Relaxed surfaces of La2Sb2Te2SePb (P4/nmm)

Miller indices refer to the conventional cell with roughly a = 4.3 Å, c = 25.1 Å. A slab's termination, or an adsorbate's site, needn't be the most stable one. Unless it was free, the lattice is the bulk crystal's, which may come from another functional.

A (001) slab (4 La, 2 Pb, 4 Sb, 2 Se and 4 Te atoms), relaxed in RPBE:
16
Lattice="4.4628 0 0 0 4.4628 0 0 0 38.1515" pbc="T T F"
Pb 1.116 1.116 7.962
Te 3.347 3.347 8.049
Se 1.116 1.116 10.845
La 3.347 3.347 11.419
Sb 3.347 1.116 14.178
Sb 1.116 3.347 14.178
La 1.116 1.116 16.898
Te 3.347 3.347 17.82
Te 1.116 1.116 20.331
La 3.347 3.347 21.253
Sb 3.347 1.116 23.973
Sb 1.116 3.347 23.973
La 1.116 1.116 26.732
Se 3.347 3.347 27.306
Te 1.116 1.116 30.102
Pb 3.347 3.347 30.19

A (001) slab (8 La, 4 Pb, 8 Sb, 4 Se and 8 Te atoms), relaxed in RPBE with the first 16 atoms held:
32
Lattice="4.4628 4.4628 0 -4.4628 4.4628 0 0 0 38.1515" pbc="T T F"
Pb 1.116 1.116 6.712
Pb 1.116 5.578 6.712
Te -1.116 3.347 6.799
Te 3.347 3.347 6.799
Se 1.116 1.116 9.595
Se 1.116 5.578 9.595
La -1.116 3.347 10.169
La 3.347 3.347 10.169
Sb -1.116 1.116 12.928
Sb -3.347 3.347 12.928
Sb 1.116 3.347 12.928
Sb -1.116 5.578 12.928
La 1.116 1.116 15.648
La 1.116 5.578 15.648
Te -1.116 3.347 16.57
Te 3.347 3.347 16.57
Te 1.117 1.125 19.083
Te 1.114 5.588 19.083
La -1.116 3.353 19.999
La 3.347 3.356 19.999
Sb -3.346 3.409 22.74
Sb 1.115 3.409 22.74
Sb -1.116 5.571 22.729
Sb 3.347 5.568 22.733
La 1.118 1.165 25.508
La 1.113 5.628 25.508
Se -1.116 3.389 26.084
Se 3.347 3.392 26.079
Te 1.116 1.163 28.855
Te 1.115 5.625 28.855
Pb -1.116 3.386 28.977
Pb 3.347 3.393 28.967
